Relaxed structures: P63/mmc AuSn(10-11) on I4/mmm CaO2(001)

3 cells of AuSn(10-11) on 8 of CaO2(001), with [01-1-1] along [110]; the film is strained by +0.7% and −2.7% in the plane and +1.6% along its normal. The learned potential PET-MAD placed the film on the substrate, for up to three pairs of terminations. DFT then relaxed up to 6 Å on each side of the interface, with the rest of the substrate held and the rest of the film rigid, and the same atoms of each slab alone.

The strained slab of P63/mmc AuSn(10-11) alone (24 Au and 24 Sn atoms), relaxed in r2SCAN+rVV10:
48
Lattice="6.5462 6.5462 0 -6.5462 6.5462 0 0 0 24" pbc="T T F"
Sn -2.165 5.242 6.501
Sn 4.38 7.424 6.5
Sn -2.166 9.608 6.5
Au -0.304 3.069 6.96
Sn 1.248 5.25 6.97
Sn -5.303 7.432 6.976
Au -0.304 7.431 6.96
Sn 1.245 9.614 6.974
Au -0.306 11.795 6.96
Au -2.857 3.056 8.223
Au 3.689 5.239 8.226
Au -2.857 7.422 8.222
Sn -0.458 3.051 9.74
Sn -0.459 7.416 9.74
Sn -0.457 11.78 9.74
Au 1.379 5.237 9.876
Au -5.164 7.419 9.88
Au 1.381 9.602 9.878
Sn -3.315 5.238 10.022
Sn 3.229 7.42 10.024
Sn -3.316 9.602 10.024
Au -0.906 5.229 11.497
Au 5.64 7.412 11.497
Au -0.906 9.594 11.497
Sn 1.548 5.227 12.847
Sn -4.999 7.409 12.847
Sn 1.548 9.591 12.847
Au -3.199 5.23 13.081
Au 3.347 7.412 13.081
Au -3.199 9.594 13.081
Sn -1.417 3.048 13.268
Sn 5.129 5.23 13.268
Sn -1.417 7.412 13.268
Au 1.02 3.041 14.643
Au 1.02 7.405 14.643
Au 1.02 11.769 14.643
Sn -3.03 5.218 15.947
Sn 3.516 7.4 15.947
Sn -3.03 9.582 15.947
Au -1.278 3.036 16.209
Au -1.278 7.4 16.209
Au -1.278 11.764 16.209
Sn 0.36 0.856 16.539
Sn 0.36 5.22 16.539
Sn 0.36 9.584 16.539
Au 2.808 5.215 17.446
Au -3.738 7.397 17.446
Au 2.808 9.579 17.446

The interface (24 Au, 48 Ca, 96 O and 24 Sn atoms), relaxed in r2SCAN+rVV10:
192
Lattice="6.5462 6.5462 0 -6.5462 6.5462 0 0 0 44.8" pbc="T T F"
O -0.003 3.264 6.814
O -3.276 6.537 6.814
O -0.002 6.537 6.814
O 3.271 6.537 6.814
O -3.276 9.81 6.814
O -0.003 9.81 6.814
O 3.271 9.81 6.814
O -0.002 13.084 6.814
Ca -1.639 4.902 7.636
Ca 1.634 4.902 7.636
Ca -4.912 8.175 7.636
Ca -1.639 8.175 7.636
Ca 1.634 8.175 7.636
Ca 4.907 8.176 7.636
Ca -1.639 11.449 7.636
Ca 1.634 11.449 7.636
O 0 3.267 8.323
O -3.273 6.54 8.323
O 0 6.54 8.323
O 3.273 6.54 8.323
O -3.273 9.813 8.323
O 0 9.813 8.323
O 3.273 9.813 8.323
O 0 13.086 8.323
O 1.622 1.641 10.175
O -1.651 4.914 10.175
O 1.622 4.914 10.175
O 4.895 4.914 10.175
O -1.651 8.188 10.175
O 1.622 8.188 10.175
O 4.895 8.188 10.175
O 1.622 11.461 10.175
Ca -0.01 3.274 10.937
Ca 3.263 3.274 10.937
Ca -3.283 6.547 10.937
Ca -0.01 6.547 10.937
Ca 3.264 6.547 10.937
Ca 6.537 6.547 10.937
Ca -0.01 9.82 10.937
Ca 3.264 9.82 10.937
O -1.637 1.637 11.673
O 1.637 1.637 11.673
O -4.91 4.91 11.673
O -1.637 4.91 11.673
O 1.637 4.91 11.673
O 4.91 4.91 11.673
O -1.637 8.183 11.673
O 1.637 8.183 11.673
O 0 0 13.486
O -3.273 3.273 13.486
O 0 3.273 13.486
O 3.273 3.273 13.486
O -3.273 6.546 13.486
O 0 6.546 13.486
O 3.273 6.546 13.486
O 0 9.819 13.486
Ca -1.637 1.637 14.238
Ca 1.637 1.637 14.238
Ca -4.91 4.91 14.238
Ca -1.637 4.91 14.238
Ca 1.637 4.91 14.238
Ca 4.91 4.91 14.238
Ca -1.637 8.183 14.238
Ca 1.637 8.183 14.238
O 0 0 14.99
O -3.273 3.273 14.99
O 0 3.273 14.99
O 3.273 3.273 14.99
O -3.273 6.546 14.99
O 0 6.546 14.99
O 3.273 6.546 14.99
O 0 9.819 14.99
O -1.637 1.637 16.803
O 1.637 1.637 16.803
O -4.91 4.91 16.803
O -1.637 4.91 16.803
O 1.637 4.91 16.803
O 4.91 4.91 16.803
O -1.637 8.183 16.803
O 1.637 8.183 16.803
Ca 0 0 17.555
Ca -3.273 3.273 17.555
Ca 0 3.273 17.555
Ca 3.273 3.273 17.555
Ca -3.273 6.546 17.555
Ca 0 6.546 17.555
Ca 3.273 6.546 17.555
Ca 0 9.819 17.555
O -1.637 1.637 18.307
O 1.637 1.637 18.307
O -4.91 4.91 18.307
O -1.637 4.91 18.307
O 1.637 4.91 18.307
O 4.91 4.91 18.307
O -1.637 8.183 18.307
O 1.637 8.183 18.307
O 0 0 20.12
O -3.273 3.273 20.12
O 0 3.273 20.12
O 3.273 3.273 20.12
O -3.273 6.546 20.12
O 0 6.546 20.12
O 3.273 6.546 20.12
O 0 9.819 20.12
Ca -1.652 4.89 20.874
Ca 1.624 4.899 20.858
Ca -4.919 8.162 20.855
Ca -1.644 8.162 20.855
Ca 1.631 8.17 20.883
Ca 4.897 8.165 20.867
Ca -1.645 11.44 20.853
Ca 1.631 11.435 20.895
O -0.012 3.231 21.612
O -3.287 6.52 21.612
O -0.018 6.511 21.611
O 3.262 6.511 21.612
O -3.28 9.79 21.609
O -0.02 9.782 21.611
O 3.268 9.784 21.614
O -0.023 13.053 21.612
O -4.822 4.877 23.447
O 1.657 4.917 23.413
O -4.895 8.145 23.414
O -1.561 8.135 23.427
O 1.688 8.189 23.445
O -1.52 11.533 23.429
O -1.632 1.7 23.475
O -1.62 4.903 23.459
Ca 0.025 3.282 24.111
Ca 3.245 3.252 24.058
Ca 0.029 6.523 24.148
Ca 3.276 6.534 24.135
Ca -6.508 6.577 24.144
Ca 0.006 9.815 24.122
Ca -3.264 6.538 24.16
Ca 3.271 9.81 24.256
O 1.639 1.658 24.924
O 4.756 4.79 24.912
O 1.629 4.896 24.921
O -1.741 8.251 24.936
O -1.646 4.918 24.974
O 4.901 8.082 24.983
O 1.595 8.173 24.958
O 1.563 11.467 24.955
Au -1.062 3.112 27.123
Au -1.019 11.911 27.149
Au -1.032 7.426 27.163
Sn 1.424 3.125 27.96
Sn -5.105 5.327 28.015
Sn 1.445 7.452 27.989
Au 3.072 5.288 28.407
Au -3.476 7.497 28.411
Au 3.049 9.662 28.377
Sn -1.724 5.28 28.615
Sn 4.812 7.491 28.633
Sn -1.727 9.672 28.586
Au 0.77 0.983 29.925
Au 0.771 5.272 29.93
Au 0.762 9.653 29.889
Sn 3.222 5.296 31.313
Sn -3.323 7.496 31.315
Sn 3.204 9.664 31.314
Au -1.53 5.309 31.483
Au 5.027 7.472 31.497
Au -1.511 9.672 31.484
Sn 0.292 3.123 31.721
Sn 0.314 7.482 31.676
Sn 0.327 11.849 31.66
Au 2.757 3.122 33.09
Au -3.789 5.304 33.09
Au 2.757 7.486 33.09
Sn -1.364 5.299 34.505
Sn 5.183 7.481 34.505
Sn -1.364 9.663 34.505
Au 0.447 3.119 34.687
Au 0.447 7.483 34.687
Au 0.447 11.847 34.687
Sn 2.235 5.303 34.86
Sn -4.311 7.485 34.86
Sn 2.235 9.667 34.86
Au -1.89 3.114 36.287
Au 4.657 5.296 36.287
Au -1.89 7.478 36.287
Sn 0.537 3.107 37.648
Sn 0.537 7.472 37.648
Sn 0.537 11.836 37.648
Au 2.122 5.291 37.693
Au -4.425 7.473 37.693
Au 2.122 9.655 37.693
Sn -2.547 5.296 38.028
Sn 3.999 7.479 38.028
Sn -2.547 9.661 38.028

The strained slab of P63/mmc AuSn(10-11) alone (24 Au and 24 Sn atoms), relaxed in r2SCAN+rVV10:
48
Lattice="6.5462 6.5462 0 -6.5462 6.5462 0 0 0 24" pbc="T T F"
Au -1.045 3.125 6.558
Au -1.045 7.49 6.557
Au -1.045 11.854 6.558
Sn 1.439 3.125 7.376
Sn -5.107 5.308 7.376
Sn 1.439 7.49 7.376
Au 3.064 5.308 7.867
Au -3.482 7.49 7.867
Au 3.064 9.672 7.867
Sn -1.748 5.308 7.998
Sn 4.798 7.489 7.999
Sn -1.748 9.671 7.999
Au 0.717 0.942 9.3
Au 0.716 5.306 9.3
Au 0.717 9.669 9.3
Sn 3.181 5.305 10.731
Sn -3.365 7.487 10.731
Sn 3.181 9.669 10.731
Au -1.542 5.305 10.926
Au 5.005 7.487 10.927
Au -1.541 9.67 10.926
Sn 0.291 3.123 11.072
Sn 0.29 7.487 11.072
Sn 0.291 11.852 11.071
Au 2.715 3.123 12.499
Au -3.832 5.306 12.499
Au 2.715 7.488 12.499
Sn -1.406 5.3 13.914
Sn 5.14 7.482 13.914
Sn -1.406 9.664 13.914
Au 0.404 3.12 14.096
Au 0.404 7.484 14.096
Au 0.404 11.848 14.096
Sn 2.192 5.304 14.269
Sn -4.354 7.487 14.269
Sn 2.192 9.669 14.269
Au -1.933 3.115 15.696
Au 4.614 5.297 15.696
Au -1.933 7.479 15.696
Sn 0.494 3.109 17.057
Au 2.079 5.292 17.103
Au -4.467 7.474 17.103
Sn 0.494 7.473 17.057
Au 2.079 9.656 17.103
Sn 0.494 11.837 17.057
Sn -2.59 5.298 17.437
Sn 3.957 7.48 17.437
Sn -2.59 9.662 17.437
